Relaxed structures from a DFT study of a Si dangling bond (backed by two N and one O) near the interface of Si2N2O on Si(001)

They can include metastable forms and reference structures, such as a clean host or a free molecule. Learned potentials proposed many of the starting structures, and made any amorphous part.

A reaction's end (H9N50O25Si161, charge +1), relaxed in r2SCAN:
245
Lattice="11.5491 0 0 0 11.5491 0 -0.0578 0.2343 28.0609" pbc="T T T"
O 7.345 7.465 0.109
N 11.33 0.217 0.177
N 3.506 3.315 0.351
Si 9.502 3.91 0.742
Si 6.539 11.488 0.708
Si 1.386 0.323 0.902
Si 5.099 3.694 0.934
Si 5.874 7.637 0.859
Si 1.37 7.771 0.906
Si 9.703 0.091 1.001
Si 10.481 7.805 0.988
Si 2.084 4.008 1.142
Si 1.904 9.803 2.046
Si 5.823 1.815 2.125
Si 9.624 5.873 2.085
Si 5.96 9.639 2.109
Si 5.57 5.715 2.184
Si 9.531 2.058 2.262
Si 9.759 9.666 2.258
Si 1.678 2.077 2.418
Si 1.924 5.975 2.355
Si 7.638 5.818 3.441
Si 3.899 9.754 3.387
Si 3.811 1.916 3.494
Si 7.632 1.991 3.605
Si 11.477 5.776 3.597
Si 7.788 9.611 3.575
Si 0.096 9.743 3.62
Si 11.366 2.039 3.748
Si 3.82 5.929 3.694
Si 3.83 0.043 4.891
Si 3.832 3.882 4.872
Si 7.671 3.944 4.898
Si 7.682 7.699 4.917
Si 11.537 7.762 4.921
Si 3.865 7.894 4.921
Si 7.699 11.577 4.914
Si 11.514 0.071 5.015
Si 11.479 3.948 5.049
Si 1.927 0.07 6.299
Si 5.759 0.059 6.259
Si 1.929 3.895 6.274
Si 5.743 3.938 6.25
Si 9.543 3.939 6.336
Si 9.606 7.746 6.299
Si 1.925 7.784 6.278
Si 5.768 7.8 6.303
Si 9.579 11.593 6.336
Si 5.762 2.01 7.608
Si 1.941 5.826 7.615
Si 5.735 5.84 7.64
Si 1.922 1.996 7.653
Si 9.581 1.996 7.663
Si 9.589 5.84 7.692
Si 1.9 9.698 7.66
Si 5.762 9.722 7.665
Si 9.577 9.673 7.685
Si 3.848 2.023 8.994
Si 7.657 2.007 9.012
Si 11.529 2.001 8.994
Si 0.013 5.8 8.983
Si 3.824 5.816 9.016
Si 7.65 5.833 9.027
Si -0.019 9.69 9.021
Si 3.831 9.714 9.022
Si 7.659 9.719 9.054
Si 0.006 7.721 10.322
Si 3.826 7.753 10.333
Si -0.018 0.094 10.361
Si 3.838 0.126 10.366
Si 7.66 0.119 10.404
Si -0.005 3.898 10.397
Si 3.819 3.903 10.417
Si 7.662 3.902 10.411
Si 7.644 7.763 10.358
Si 9.614 7.726 11.633
Si 9.613 0.106 11.724
Si 1.912 0.165 11.72
Si 5.722 7.724 11.709
Si 1.918 7.759 11.694
Si 5.729 0.128 11.771
Si 1.894 3.898 11.813
Si 5.736 3.881 11.791
Si 9.612 3.893 11.76
Si 9.624 9.654 12.941
Si 1.905 9.743 12.95
Si 5.697 9.676 12.984
Si 5.75 5.814 13.116
Si 1.922 5.872 13.114
Si 9.575 5.859 13.056
Si 9.656 1.982 13.173
Si 1.89 1.998 13.259
Si 5.724 2.011 13.254
Si 7.67 9.54 14.201
Si 3.773 9.7 14.333
Si -0.003 9.825 14.273
Si 11.492 5.988 14.387
Si 7.737 1.94 14.527
Si 3.852 5.802 14.507
Si 7.681 5.775 14.47
Si 3.791 1.99 14.703
Si 11.515 2.041 14.684
Si 7.665 11.366 15.588
Si 7.597 7.748 15.732
Si 3.776 7.807 15.715
Si -0.029 7.997 15.66
Si 0 4.186 15.846
Si 7.827 3.888 15.905
Si 3.8 11.447 15.901
Si 11.431 11.496 15.93
Si 3.811 4.005 16.084
Si 9.553 8.221 16.91
Si 5.85 10.694 16.884
Si 1.848 7.867 17.065
Si 5.647 8.181 17.057
Si 5.902 3.68 17.221
Si 1.821 11.115 17.232
Si 9.366 11.12 17.166
Si 9.743 4.414 17.327
Si 1.801 4.636 17.314
O 9.291 1.011 18.002
N 1.682 6.301 18.019
N 1.892 9.455 17.972
N 9.106 9.591 18.067
N 6.087 2.202 18.266
H 10.086 3.354 18.3
O 5.31 7.281 18.439
O 1.498 3.513 18.499
Si 9.761 6.581 18.462
N 1.933 0.666 18.59
N 6.315 4.703 18.628
Si 6.173 0.502 18.706
N 8.261 7.152 19.116
Si 1.722 2.207 19.416
Si 5.499 5.983 19.415
Si 8.853 1.462 19.482
Si 6.646 3.272 19.505
Si 8.299 8.85 19.482
N 11.024 7.068 19.646
N 4.872 11.219 19.592
Si 3.335 0.358 19.66
Si 1.109 6.549 19.658
Si 1.669 9.469 19.665
N 7.503 0.478 19.874
H 7.926 6.672 19.945
N 3.371 2.047 19.968
N 8.244 3.018 19.972
N 4.104 5.131 19.983
O 6.813 9.374 19.959
O 0.113 9.67 20.102
N 2.12 7.913 20.313
O 10.119 1.164 20.452
N 2.556 10.649 20.592
Si 4.119 3.41 20.654
Si 10.837 8.407 20.724
Si 5.521 10.037 20.748
O 5.711 3.127 20.849
N 1.327 5.321 20.782
O 6.235 6.499 20.837
N 0.801 2.486 20.937
N 9.228 8.803 20.957
Si 2.992 5.453 21.222
N 4.727 8.638 21.502
Si 7.492 0.355 21.59
Si 10.838 2.07 21.591
Si 8.431 3.277 21.684
Si 3.125 8.079 21.723
O 10.045 3.502 21.791
Si 1.327 3.902 21.781
N 3.046 3.87 21.863
N 6.022 11.148 21.988
H 7.692 4.455 22.117
Si 5.914 7.451 22.135
O 11.502 8.19 22.228
Si 2.391 10.806 22.239
N 8.7 10.99 22.352
N 8.026 1.786 22.496
N 3.071 6.573 22.493
Si 8.668 9.309 22.491
H 1.341 8.848 22.626
N 7.173 8.463 22.774
O 1.061 11.45 22.809
N 2.313 9.174 22.871
O 3.633 11.397 22.998
N 10.738 1.43 23.219
H 5.962 2.481 23.243
Si 5.168 0.243 23.291
N 5.104 1.955 23.346
Si 9.12 0.73 23.426
N 0.804 4.261 23.439
N 5.377 6.382 23.477
H 6.857 8.702 23.714
Si 11.018 8.04 23.797
Si 0.787 1.095 23.893
N 2.19 2.104 23.943
O 7.93 6.036 23.87
N 10.497 6.462 23.941
N 9.702 9.125 23.933
Si 3.774 5.949 23.982
Si 3.865 2.57 24.302
N 3.501 4.289 24.424
Si 11.302 5.077 24.438
Si 6.515 5.954 24.629
Si 1.89 3.661 24.661
Si 2.133 9.345 24.678
Si 9.182 5.9 24.84
N 0.841 8.195 24.851
H 1.72 10.688 24.916
N 5.531 11.338 24.88
N 8.521 11.576 24.921
N 9.863 4.322 25.028
O 6.539 4.459 25.244
H 5.392 10.389 25.199
Si 9.186 10.043 25.304
O 0.557 0.689 25.447
N 3.191 6.768 25.391
O 3.464 9.274 25.639
O 6.428 7.115 25.774
N 0.648 5.525 25.885
Si 1.502 6.961 25.888
N 4.12 2.041 25.959
Si 5.436 0.973 26.111
O 8.061 9.186 26.119
N 6.865 1.962 26.173
O 8.903 6.67 26.244
N 9.795 1.729 26.34
N 1.633 3.232 26.325
O 10.411 10.477 26.289
Si 8.254 0.982 26.395
Si 9.759 3.419 26.471
Si 10.975 0.467 26.559
Si 6.877 3.627 26.625
Si 7.693 7.697 26.617
Si 3.555 7.94 26.621
Si 2.94 2.418 27.145
Si 0.797 4.402 27.267
N 8.372 3.886 27.384
N 1.996 7.699 27.37
O 5.429 11.671 27.504
O 5.779 4.247 27.592
H 10.016 8.18 27.636
N 10.791 3.969 27.711
O 4.724 8.064 27.69
O 2.396 0.999 27.778
N 8.138 0.281 28.02

A reaction's end (H9N50O25Si161, charge +1), relaxed in r2SCAN:
245
Lattice="11.5491 0 0 0 11.5491 0 -0.0578 0.2343 28.0609" pbc="T T T"
O 7.316 7.488 0.095
N 11.315 0.23 0.187
N 3.497 3.366 0.359
Si 9.48 3.915 0.73
Si 6.527 11.505 0.672
Si 1.377 0.344 0.898
Si 5.099 3.721 0.932
Si 5.867 7.653 0.88
Si 9.686 0.103 1
Si 1.327 7.754 0.972
Si 10.447 7.805 1.005
Si 2.066 4.023 1.16
Si 1.893 9.816 2.042
Si 5.807 1.825 2.107
Si 9.604 5.867 2.092
Si 5.946 9.667 2.101
Si 5.564 5.727 2.194
Si 9.514 2.068 2.259
Si 9.739 9.679 2.259
Si 1.665 2.084 2.426
Si 1.903 5.966 2.4
Si 3.888 9.763 3.387
Si 3.803 1.924 3.491
Si 7.626 5.824 3.454
Si 7.613 1.996 3.597
Si 11.449 5.775 3.619
Si 7.77 9.622 3.575
Si 0.08 9.751 3.618
Si 11.349 2.047 3.749
Si 3.816 5.934 3.709
Si 3.82 0.051 4.89
Si 3.825 3.883 4.879
Si 7.657 3.944 4.901
Si 7.67 7.71 4.92
Si 11.523 7.771 4.925
Si 3.857 7.904 4.926
Si 7.687 11.587 4.914
Si 11.503 0.079 5.016
Si 11.463 3.946 5.063
Si 1.917 0.076 6.299
Si 5.749 0.064 6.261
Si 1.919 3.898 6.278
Si 5.734 3.941 6.258
Si 9.527 3.939 6.344
Si 1.914 7.79 6.279
Si 5.76 7.806 6.308
Si 9.593 7.755 6.303
Si 9.568 11.598 6.337
Si 5.755 2.011 7.614
Si 1.933 5.831 7.617
Si 5.728 5.845 7.644
Si 1.916 1.999 7.656
Si 9.572 1.997 7.669
Si 9.579 5.845 7.694
Si 1.892 9.703 7.66
Si 5.756 9.728 7.669
Si 9.569 9.68 7.689
Si 3.842 2.025 8.996
Si 7.65 2.007 9.018
Si 11.523 2.003 8.997
Si 0.005 5.804 8.985
Si 3.817 5.82 9.019
Si 7.644 5.838 9.033
Si 3.824 9.717 9.024
Si 11.524 9.694 9.023
Si 7.652 9.724 9.059
Si 0.002 7.725 10.324
Si 3.823 7.757 10.335
Si -0.02 0.096 10.364
Si 3.834 0.128 10.368
Si 7.656 0.12 10.411
Si -0.008 3.901 10.399
Si 3.815 3.906 10.418
Si 7.659 3.904 10.415
Si 7.641 7.767 10.364
Si 9.613 7.73 11.639
Si 9.613 0.106 11.726
Si 1.911 0.166 11.722
Si 5.718 7.727 11.712
Si 1.916 7.761 11.696
Si 5.725 0.128 11.775
Si 1.893 3.9 11.815
Si 5.733 3.883 11.793
Si 9.611 3.894 11.763
Si 9.627 9.658 12.949
Si 1.907 9.745 12.953
Si 5.695 9.678 12.99
Si 5.749 5.816 13.117
Si 1.924 5.872 13.114
Si 9.577 5.86 13.059
Si 9.658 1.981 13.174
Si 1.891 1.998 13.26
Si 5.722 2.011 13.254
Si 7.669 9.543 14.206
Si 3.772 9.702 14.341
Si 0.004 9.829 14.278
Si 11.497 5.989 14.388
Si 7.737 1.935 14.523
Si 3.853 5.802 14.51
Si 7.68 5.775 14.469
Si -0.031 2.039 14.686
Si 3.793 1.988 14.706
Si 7.666 11.368 15.596
Si 7.605 7.748 15.73
Si 3.783 7.805 15.719
Si -0.012 7.997 15.661
Si 0.004 4.183 15.843
Si 7.828 3.882 15.896
Si 3.804 11.448 15.911
Si 11.447 11.498 15.939
Si 3.815 4.002 16.084
Si 9.568 8.218 16.899
Si 5.851 10.691 16.894
Si 1.861 7.867 17.075
Si 5.658 8.175 17.058
Si 5.908 3.665 17.219
Si 9.379 11.12 17.161
Si 9.743 4.41 17.316
Si 1.804 4.627 17.314
Si 1.836 11.111 17.255
O 9.304 1.007 18.003
N 1.685 6.292 18.015
N 1.908 9.455 17.981
N 9.12 9.588 18.049
N 6.095 2.195 18.267
H 10.086 3.347 18.286
O 5.326 7.26 18.43
O 1.507 3.485 18.486
Si 9.765 6.574 18.451
N 1.931 0.633 18.634
N 6.341 4.689 18.614
Si 6.156 0.498 18.72
N 8.261 7.153 19.086
Si 1.742 2.192 19.419
Si 5.517 5.959 19.399
Si 8.866 1.458 19.483
Si 6.667 3.264 19.503
Si 8.317 8.848 19.463
N 11.014 7.041 19.645
N 4.854 11.204 19.608
Si 3.311 0.324 19.744
Si 1.101 6.541 19.652
Si 1.637 9.471 19.676
N 7.503 0.489 19.874
H 7.925 6.674 19.916
O 6.845 9.402 19.926
N 3.384 2.033 19.978
N 8.268 3.018 19.975
N 4.118 5.103 19.956
O 0.063 9.661 20.028
N 2.095 7.91 20.297
O 10.136 1.155 20.45
Si 4.138 3.39 20.662
Si 10.844 8.398 20.717
Si 5.539 10.022 20.728
N 2.495 10.617 20.664
O 5.733 3.121 20.847
N 1.334 5.289 20.75
O 6.273 6.437 20.826
N 0.833 2.463 20.949
N 9.227 8.778 20.944
Si 2.997 5.44 21.175
N 4.764 8.577 21.358
Si 7.507 0.346 21.587
Si 10.873 2.038 21.596
Si 8.462 3.263 21.688
Si 3.128 8.106 21.681
O 10.077 3.468 21.812
Si 1.345 3.892 21.78
N 3.069 3.878 21.875
N 6.037 11.145 21.986
H 7.733 4.442 22.135
Si 5.923 7.445 22.072
O -0.016 8.215 22.191
N 8.72 10.977 22.33
N 3.071 6.574 22.423
Si 2.451 10.727 22.351
N 8.06 1.771 22.498
Si 8.669 9.298 22.47
N 7.163 8.467 22.735
O 3.626 11.721 22.729
N 2.714 9.172 22.967
O 1.154 11.233 23.126
Si 5.152 0.358 23.205
N 10.806 1.358 23.206
Si 9.153 0.703 23.409
N 5.149 2.077 23.373
H 6.033 2.569 23.418
N 0.801 4.283 23.43
N 5.364 6.404 23.456
Si 11.048 8.103 23.732
H 6.813 8.736 23.655
Si 3.751 5.98 23.894
O 7.92 6.069 23.867
N 10.509 6.515 23.943
N 9.69 9.13 23.921
Si 0.84 1.04 23.955
N 2.195 2.147 23.967
Si 3.872 2.648 24.317
Si 11.287 5.104 24.404
N 3.462 4.385 24.484
Si 2.45 8.717 24.53
Si 6.5 5.97 24.612
Si 1.861 3.692 24.674
Si 9.183 5.951 24.826
N 5.449 11.41 24.802
N 0.812 8.271 24.85
N 8.513 11.578 24.904
N 9.854 4.362 25.015
H 3.056 11.541 25.042
H 5.452 10.443 25.093
O 6.519 4.473 25.225
N 3.074 7.092 25.171
Si 9.171 10.043 25.29
O 0.575 0.653 25.505
H 2.575 11.517 25.593
O 6.392 7.117 25.773
O 3.278 9.408 25.796
N 0.65 5.53 25.877
Si 1.351 7.025 25.929
N 4.147 2.137 25.98
Si 5.425 1.011 26.074
N 6.867 1.979 26.15
O 8.022 9.2 26.094
O 8.883 6.699 26.239
N 9.795 1.744 26.319
N 1.621 3.253 26.338
O 10.367 10.481 26.311
Si 8.254 0.995 26.371
Si 9.749 3.438 26.45
Si 10.957 0.462 26.57
Si 6.865 3.642 26.608
Si 7.66 7.714 26.601
Si 3.466 8.056 26.719
Si 2.944 2.462 27.156
Si 0.782 4.413 27.282
N 8.361 3.901 27.364
N 1.956 7.614 27.421
O 5.438 11.673 27.448
O 5.778 4.268 27.588
H 10.024 8.171 27.64
N 10.772 3.987 27.701
O 4.681 8.065 27.72
O 2.405 1.041 27.794
N 8.131 0.3 28.004

A reaction's end (H9N50O25Si161, charge +1), relaxed in r2SCAN:
245
Lattice="11.5491 0 0 0 11.5491 0 -0.0578 0.2343 28.0609" pbc="T T T"
O 7.353 7.464 0.105
N 11.302 0.222 0.189
N 3.508 3.329 0.381
Si 9.495 3.904 0.721
Si 6.524 11.489 0.681
Si 1.379 0.329 0.888
Si 5.118 3.704 0.943
Si 5.887 7.629 0.863
Si 1.358 7.762 0.906
Si 9.665 0.093 1.025
Si 10.473 7.803 0.989
Si 2.07 4.033 1.149
Si 1.902 9.803 2.029
Si 5.822 1.81 2.117
Si 9.622 5.865 2.077
Si 5.961 9.641 2.096
Si 5.585 5.716 2.193
Si 9.522 2.067 2.263
Si 9.747 9.659 2.262
Si 1.683 2.084 2.401
Si 1.922 5.987 2.374
Si 7.645 5.812 3.448
Si 3.899 9.757 3.376
Si 3.813 1.915 3.489
Si 7.625 1.989 3.607
Si 11.471 5.772 3.599
Si 7.778 9.613 3.577
Si 0.093 9.748 3.612
Si 11.369 2.03 3.736
Si 3.827 5.928 3.697
Si 3.828 0.041 4.886
Si 3.833 3.88 4.872
Si 7.671 3.94 4.903
Si 7.681 7.699 4.917
Si 11.535 7.763 4.915
Si 3.866 7.897 4.916
Si 7.699 11.576 4.916
Si 11.514 0.069 5.014
Si 11.481 3.939 5.043
Si 1.927 0.068 6.297
Si 5.757 0.058 6.258
Si 1.929 3.891 6.272
Si 5.743 3.935 6.253
Si 9.547 3.93 6.335
Si 9.606 7.748 6.297
Si 1.924 7.784 6.272
Si 5.767 7.8 6.302
Si 9.58 11.591 6.337
Si 5.762 2.007 7.61
Si 1.941 5.825 7.612
Si 5.734 5.839 7.639
Si 1.923 1.994 7.652
Si 9.583 1.992 7.666
Si 9.592 5.836 7.687
Si 1.9 9.695 7.657
Si 5.763 9.721 7.665
Si 9.579 9.672 7.686
Si -0.018 1.997 8.996
Si 3.848 2.02 8.994
Si 7.658 2.003 9.013
Si 0.013 5.798 8.982
Si 3.823 5.815 9.016
Si 7.653 5.83 9.024
Si -0.018 9.687 9.021
Si 3.831 9.711 9.021
Si 7.66 9.718 9.055
Si 0.008 7.719 10.322
Si 3.828 7.751 10.334
Si -0.015 0.091 10.363
Si 3.839 0.123 10.366
Si 7.662 0.116 10.407
Si -0.002 3.896 10.397
Si 3.819 3.901 10.417
Si 7.664 3.899 10.411
Si 7.646 7.76 10.357
Si 9.616 7.724 11.635
Si 9.616 0.103 11.726
Si 1.915 0.161 11.722
Si 5.724 7.721 11.709
Si 1.92 7.755 11.695
Si 5.73 0.125 11.772
Si 1.896 3.895 11.814
Si 5.737 3.878 11.79
Si 9.614 3.89 11.761
Si 9.627 9.652 12.944
Si 1.909 9.739 12.952
Si 5.7 9.674 12.986
Si 5.75 5.81 13.115
Si 1.925 5.867 13.115
Si 9.577 5.855 13.056
Si 9.659 1.979 13.175
Si 1.893 1.993 13.26
Si 5.724 2.008 13.254
Si 7.673 9.542 14.206
Si 3.776 9.695 14.336
Si 0.003 9.821 14.275
Si 11.495 5.985 14.387
Si 7.737 1.937 14.526
Si 3.854 5.795 14.51
Si 7.681 5.773 14.468
Si -0.03 2.036 14.687
Si 3.793 1.984 14.706
Si 7.667 11.368 15.595
Si 7.601 7.746 15.73
Si 3.782 7.8 15.716
Si -0.018 7.992 15.661
Si 0.002 4.183 15.847
Si 7.825 3.886 15.902
Si 3.802 11.441 15.906
Si 11.44 11.49 15.934
Si 3.809 3.997 16.089
Si 9.561 8.217 16.902
Si 5.851 10.688 16.89
Si 1.858 7.862 17.072
Si 5.653 8.172 17.058
Si 5.902 3.669 17.223
Si 1.829 11.103 17.245
Si 9.374 11.118 17.167
Si 9.74 4.413 17.32
Si 1.798 4.636 17.323
O 9.31 1.002 18.018
N 1.691 6.299 18.025
N 1.908 9.444 17.973
N 9.107 9.586 18.051
N 6.095 2.192 18.265
H 10.076 3.347 18.29
O 5.319 7.266 18.433
O 1.484 3.506 18.5
Si 9.768 6.577 18.456
N 1.931 0.656 18.599
N 6.314 4.69 18.627
Si 6.162 0.493 18.717
N 8.261 7.149 19.092
Si 1.726 2.198 19.411
Si 5.506 5.975 19.418
Si 8.856 1.455 19.492
Si 6.647 3.262 19.507
Si 8.301 8.845 19.468
N 11.022 7.045 19.64
N 4.862 11.214 19.602
Si 3.32 0.343 19.697
Si 1.115 6.554 19.67
Si 1.657 9.454 19.672
N 7.502 0.476 19.878
H 7.921 6.67 19.92
O 6.819 9.385 19.933
N 3.369 2.049 19.965
N 8.247 3.014 19.981
N 4.111 5.131 19.998
O 0.082 9.661 20.028
N 2.106 7.91 20.333
O 10.116 1.159 20.477
N 2.524 10.627 20.599
Si 4.119 3.409 20.657
Si 10.848 8.402 20.71
Si 5.512 10.011 20.739
O 5.711 3.113 20.847
N 1.339 5.312 20.778
O 6.269 6.47 20.832
N 9.23 8.791 20.936
N 0.805 2.477 20.95
Si 3 5.468 21.239
N 4.726 8.592 21.429
Si 7.489 0.335 21.589
Si 10.841 2.07 21.602
Si 8.426 3.266 21.693
O 10.04 3.489 21.821
Si 1.339 3.905 21.77
Si 3.075 8.126 21.792
N 3.056 3.87 21.879
N 6.021 11.136 21.99
H 7.684 4.437 22.138
Si 5.908 7.455 22.097
O -0.021 8.197 22.18
Si 2.431 10.768 22.267
N 8.71 10.977 22.343
N 8.033 1.769 22.503
N 3.05 6.581 22.511
Si 8.679 9.29 22.469
N 7.164 8.48 22.741
O 3.598 11.736 22.734
O 1.075 11.419 22.838
N 2.59 9.254 22.982
Si 5.126 0.325 23.216
N 10.755 1.419 23.257
Si 9.114 0.709 23.419
N 5.169 2.039 23.388
H 6.048 2.539 23.379
N 0.803 4.247 23.428
N 5.38 6.398 23.464
H 6.774 8.829 23.618
Si 11.091 8.068 23.733
Si 0.836 1.125 23.809
O 7.941 6.062 23.857
N 10.526 6.491 23.925
N 9.724 9.116 23.906
N 2.202 2.126 23.993
Si 3.776 5.995 23.982
Si 3.89 2.635 24.301
N 3.496 4.332 24.443
Si 11.306 5.092 24.403
Si 6.523 5.98 24.61
Si 2.187 9.338 24.632
Si 1.891 3.716 24.678
Si 9.203 5.941 24.814
N 0.864 8.213 24.843
N 5.385 11.358 24.818
H 1.755 10.676 24.904
N 8.494 11.553 24.912
N 9.864 4.346 25.004
H 5.203 10.411 25.124
O 6.54 4.48 25.231
Si 9.196 10.024 25.262
N 3.205 6.809 25.395
O 0.641 0.761 25.546
N 0.683 5.515 25.847
O 6.441 7.13 25.768
O 3.42 9.32 25.755
Si 1.506 6.981 25.868
N 4.126 2.092 25.97
H 1.486 0.84 26.069
Si 5.409 0.977 26.069
N 6.851 1.96 26.133
O 8.107 9.19 26.14
O 8.918 6.673 26.239
O 10.457 10.506 26.202
N 9.784 1.734 26.282
N 1.643 3.251 26.338
Si 8.229 0.978 26.365
Si 9.752 3.44 26.436
Si 10.896 0.475 26.604
Si 6.867 3.628 26.598
Si 7.708 7.699 26.613
Si 3.539 7.954 26.654
Si 2.967 2.485 27.156
Si 0.793 4.426 27.26
N 8.366 3.87 27.362
N 1.979 7.658 27.389
O 5.428 11.671 27.463
O 5.774 4.232 27.584
H 10.021 8.192 27.635
O 2.311 1.016 27.66
N 10.786 3.967 27.685
O 4.713 8.031 27.724
N 8.133 0.296 28.001

A reaction's end (H9N50O25Si161, charge +1), relaxed in r2SCAN:
245
Lattice="11.5491 0 0 0 11.5491 0 -0.0578 0.2343 28.0609" pbc="T T T"
O 7.315 7.485 0.095
N 11.315 0.227 0.186
N 3.496 3.363 0.359
Si 9.48 3.913 0.729
Si 6.527 11.503 0.671
Si 1.377 0.342 0.897
Si 5.098 3.719 0.931
Si 5.866 7.65 0.879
Si 9.686 0.101 0.999
Si 1.326 7.752 0.971
Si 10.446 7.803 1.005
Si 2.066 4.021 1.159
Si 1.893 9.814 2.042
Si 5.807 1.823 2.106
Si 9.604 5.865 2.092
Si 5.946 9.665 2.1
Si 5.564 5.725 2.193
Si 9.514 2.066 2.258
Si 9.739 9.677 2.258
Si 1.665 2.082 2.425
Si 1.903 5.964 2.399
Si 3.888 9.76 3.386
Si 3.804 1.921 3.49
Si 7.626 5.821 3.453
Si 7.613 1.994 3.597
Si 11.449 5.773 3.618
Si 7.77 9.62 3.574
Si 0.08 9.748 3.618
Si 11.349 2.045 3.749
Si 3.816 5.932 3.709
Si 3.82 0.049 4.89
Si 3.825 3.881 4.878
Si 7.657 3.942 4.901
Si 7.67 7.708 4.919
Si 11.523 7.769 4.925
Si 3.857 7.902 4.925
Si 7.688 11.584 4.913
Si 11.503 0.076 5.015
Si 11.463 3.944 5.062
Si 1.917 0.073 6.298
Si 5.749 0.061 6.26
Si 1.919 3.896 6.277
Si 5.735 3.939 6.258
Si 9.527 3.937 6.344
Si 1.915 7.788 6.278
Si 5.76 7.804 6.308
Si 9.593 7.753 6.302
Si 9.569 11.595 6.336
Si 5.755 2.009 7.613
Si 1.934 5.829 7.616
Si 5.729 5.843 7.643
Si 1.916 1.997 7.655
Si 9.572 1.995 7.669
Si 9.58 5.842 7.694
Si 1.893 9.701 7.659
Si 5.756 9.726 7.669
Si 9.569 9.678 7.689
Si 3.842 2.022 8.996
Si 7.651 2.005 9.018
Si 11.523 2.001 8.997
Si 0.005 5.801 8.984
Si 3.817 5.818 9.018
Si 7.644 5.835 9.032
Si 3.824 9.715 9.023
Si 11.524 9.691 9.022
Si 7.652 9.721 9.058
Si 0.003 7.723 10.323
Si 3.823 7.755 10.335
Si -0.02 0.094 10.363
Si 3.835 0.126 10.367
Si 7.657 0.118 10.41
Si -0.007 3.899 10.398
Si 3.816 3.904 10.418
Si 7.66 3.902 10.414
Si 7.642 7.765 10.363
Si 9.613 7.728 11.638
Si 9.613 0.104 11.726
Si 1.912 0.164 11.722
Si 5.718 7.725 11.712
Si 1.916 7.758 11.695
Si 5.725 0.126 11.774
Si 1.893 3.897 11.814
Si 5.733 3.88 11.792
Si 9.611 3.892 11.763
Si 9.627 9.655 12.948
Si 1.908 9.743 12.952
Si 5.695 9.676 12.989
Si 5.749 5.814 13.116
Si 1.924 5.87 13.114
Si 9.578 5.858 13.058
Si 9.658 1.978 13.174
Si 1.892 1.996 13.259
Si 5.723 2.009 13.254
Si 7.67 9.541 14.205
Si 3.773 9.7 14.341
Si 0.004 9.826 14.278
Si 11.497 5.987 14.388
Si 7.738 1.933 14.523
Si 3.854 5.8 14.509
Si 7.681 5.772 14.468
Si -0.031 2.036 14.685
Si 3.793 1.986 14.705
Si 7.666 11.365 15.595
Si 7.605 7.745 15.729
Si 3.783 7.803 15.718
Si -0.012 7.995 15.66
Si 0.004 4.181 15.843
Si 7.829 3.88 15.896
Si 3.804 11.446 15.91
Si 11.447 11.496 15.938
Si 3.816 4 16.084
Si 9.568 8.216 16.899
Si 5.851 10.688 16.894
Si 1.861 7.865 17.075
Si 5.658 8.172 17.057
Si 5.908 3.662 17.218
Si 9.379 11.117 17.16
Si 9.743 4.408 17.316
Si 1.804 4.624 17.314
Si 1.836 11.109 17.254
O 9.303 1.004 18.002
N 1.684 6.29 18.015
N 1.907 9.452 17.98
N 9.12 9.585 18.048
N 6.094 2.192 18.266
H 10.086 3.346 18.286
Si 9.765 6.572 18.45
O 5.325 7.258 18.43
O 1.507 3.483 18.486
N 1.931 0.631 18.634
N 6.341 4.686 18.613
Si 6.155 0.496 18.719
N 8.26 7.15 19.086
Si 1.742 2.189 19.418
Si 5.517 5.957 19.399
Si 8.866 1.455 19.482
Si 6.667 3.261 19.502
Si 8.317 8.845 19.462
N 11.014 7.039 19.645
N 4.853 11.201 19.607
Si 3.311 0.321 19.743
Si 1.1 6.538 19.652
Si 1.637 9.468 19.676
N 7.502 0.486 19.873
H 7.924 6.671 19.916
O 6.844 9.399 19.925
N 3.383 2.03 19.978
N 8.267 3.016 19.974
N 4.117 5.101 19.956
O 0.063 9.659 20.028
N 2.094 7.908 20.296
O 10.135 1.153 20.449
Si 4.138 3.387 20.662
N 1.334 5.286 20.75
Si 10.844 8.395 20.716
Si 5.539 10.019 20.727
N 2.495 10.614 20.664
O 5.733 3.118 20.846
O 6.273 6.434 20.825
N 0.832 2.461 20.948
N 9.227 8.775 20.944
Si 2.996 5.438 21.175
N 4.763 8.575 21.357
Si 7.507 0.343 21.586
Si 10.872 2.036 21.596
Si 8.461 3.26 21.687
Si 3.127 8.104 21.68
O 10.076 3.466 21.811
Si 1.344 3.89 21.779
N 3.068 3.875 21.875
N 6.037 11.142 21.985
H 7.733 4.439 22.134
Si 5.923 7.442 22.071
O -0.016 8.213 22.191
N 8.72 10.975 22.329
N 3.071 6.572 22.422
Si 2.45 10.724 22.35
N 8.059 1.769 22.498
Si 8.669 9.295 22.469
N 7.162 8.464 22.735
O 3.626 11.718 22.728
N 2.713 9.169 22.966
O 1.153 11.232 23.123
Si 5.152 0.356 23.203
N 10.805 1.355 23.205
Si 9.153 0.7 23.408
N 5.148 2.075 23.371
H 6.032 2.566 23.416
N 0.8 4.28 23.428
N 5.363 6.401 23.455
Si 11.048 8.1 23.731
H 6.814 8.73 23.656
Si 3.751 5.978 23.894
O 7.92 6.066 23.866
N 10.509 6.512 23.942
N 9.689 9.127 23.921
Si 0.839 1.038 23.954
N 2.194 2.145 23.966
Si 3.871 2.646 24.316
Si 11.286 5.101 24.402
N 3.461 4.382 24.483
Si 2.45 8.714 24.529
Si 6.499 5.967 24.612
Si 1.86 3.69 24.674
Si 9.182 5.949 24.825
N 0.812 8.268 24.849
N 5.45 11.408 24.801
N 8.512 11.576 24.904
N 9.853 4.359 25.014
H 5.458 10.441 25.09
H 3.065 11.529 25.052
O 6.518 4.471 25.225
N 3.074 7.089 25.17
Si 9.171 10.04 25.289
O 0.575 0.65 25.504
H 2.567 11.524 25.587
O 6.392 7.114 25.772
O 3.278 9.405 25.795
N 0.65 5.527 25.875
Si 1.351 7.022 25.928
N 4.147 2.135 25.979
Si 5.425 1.009 26.073
N 6.867 1.977 26.149
O 8.021 9.198 26.094
O 8.883 6.697 26.238
N 9.796 1.741 26.318
N 1.62 3.249 26.337
O 10.367 10.479 26.311
Si 8.254 0.993 26.37
Si 9.749 3.436 26.449
Si 10.957 0.46 26.57
Si 6.865 3.64 26.607
Si 7.66 7.711 26.601
Si 3.466 8.053 26.718
Si 2.943 2.459 27.156
Si 0.781 4.41 27.282
N 8.361 3.898 27.364
N 1.956 7.612 27.42
O 5.439 11.67 27.447
O 5.777 4.266 27.587
H 10.022 8.167 27.64
N 10.772 3.985 27.7
O 4.68 8.063 27.719
O 2.405 1.039 27.794
N 8.131 0.298 28.003
